Relaxed structures: P4/mbm YB4(100) on R3m Sb2TeSe2(0001)

1 cell of YB4(100) on 2 of Sb2TeSe2(0001), with [001] along [1-210]; the film is strained by +2.5% and +0.4% in the plane and −0.5% along its normal. The learned potential PET-MAD placed the film on the substrate, for up to three pairs of terminations. DFT then relaxed up to 6 Å on each side of the interface, with the rest of the substrate held and the rest of the film rigid, and the same atoms of each slab alone.

The interface (32 B, 12 Sb, 12 Se, 6 Te and 8 Y atoms), relaxed in r2SCAN+rVV10:
70
Lattice="4.1135 0 0 0 7.1247 0 0 0 57.6" pbc="T T F"
Se 0.005 2.375 7.14
Se 2.062 5.937 7.14
Sb 0.002 -0.001 8.636
Sb 2.059 3.562 8.636
Se 2.062 1.19 10.467
Se 0.006 4.752 10.467
Sb 0 2.375 12.315
Sb 2.057 5.937 12.315
Te 0 0 14.085
Te 2.057 3.562 14.085
Se 2.057 1.188 17.073
Se 0 4.75 17.073
Sb 0 2.375 18.58
Sb 2.057 5.937 18.58
Se 0 0 20.386
Se 2.057 3.562 20.386
Sb 2.057 1.188 22.234
Sb 0 4.75 22.234
Te 0 2.375 24.003
Te 2.057 5.937 24.003
Se 0 0 26.992
Se 2.057 3.562 26.992
Sb 2.057 1.188 28.499
Sb 0 4.75 28.499
Se 2.047 5.901 30.188
Se 0.026 2.336 30.315
Sb 3.878 0.327 31.943
Sb 1.864 1.884 33.344
Te 2.68 0.199 35.438
Te 1.489 3.994 35.909
B 1.687 0.31 37.442
Y 3.61 2.416 37.431
B 1.614 4.302 38.162
B 1.635 5.968 38.403
B 0.417 0.067 38.606
B 2.864 0.068 38.668
B 1.634 1.343 38.905
B 1.62 3.027 39.281
Y 3.683 4.965 39.919
B 1.629 6.993 39.896
Y 3.684 1.408 40.935
B 1.623 3.397 40.959
B 1.61 6.636 41.588
B 1.621 4.931 41.924
B 0.402 3.684 42.203
B 2.844 3.684 42.204
B 1.623 2.434 42.471
B 1.621 0.747 42.81
B 1.621 3.941 43.447
Y 3.676 5.959 43.475
B 1.619 0.379 44.486
Y 3.675 2.404 44.461
B 1.624 4.306 45.124
B 1.62 5.999 45.458
B 0.394 0.122 45.737
B 2.846 0.123 45.735
B 1.621 1.369 45.991
B 1.622 3.052 46.351
Y 3.675 4.945 47.001
B 1.621 6.989 46.956
Y 3.675 1.482 48.026
B 1.62 3.45 48.024
B 1.62 6.643 48.65
B 1.618 4.958 48.919
B 0.398 3.702 49.313
B 2.84 3.7 49.314
B 1.617 2.482 49.643
B 1.616 0.813 49.668
Y 3.677 5.89 50.444
B 1.619 4.118 50.479

The strained slab of P4/mbm YB4(100) alone (32 B and 8 Y atoms), relaxed in r2SCAN+rVV10:
40
Lattice="4.1135 0 0 0 7.1247 0 0 0 26.88" pbc="T T F"
B 1.619 0.543 6.891
Y 3.676 2.254 6.922
B 1.619 4.365 7.771
B 1.619 6.024 7.751
B 0.403 0.126 8.079
B 2.836 0.126 8.079
B 1.619 1.365 8.472
B 1.619 3.042 8.759
Y 3.676 5.013 9.353
B 1.619 6.993 9.369
Y 3.676 1.395 10.403
B 1.619 3.393 10.442
B 1.619 6.602 11.055
B 1.619 4.918 11.42
B 0.399 3.672 11.666
B 2.839 3.672 11.665
B 1.619 2.417 11.946
B 1.62 0.727 12.283
B 1.62 3.921 12.919
Y 3.675 5.939 12.947
Y 3.674 2.384 13.933
B 1.618 0.358 13.959
B 1.622 4.285 14.596
B 1.619 5.979 14.931
B 0.393 0.102 15.21
B 2.844 0.102 15.208
B 1.619 1.348 15.463
B 1.62 3.032 15.823
B 1.619 6.969 16.429
Y 3.673 4.925 16.473
Y 3.673 1.462 17.498
B 1.618 3.43 17.497
B 1.618 6.623 18.122
B 1.616 4.938 18.392
B 0.397 3.682 18.786
B 2.838 3.68 18.786
B 1.615 0.793 19.14
B 1.615 2.462 19.116
Y 3.675 5.87 19.916
B 1.618 4.098 19.952
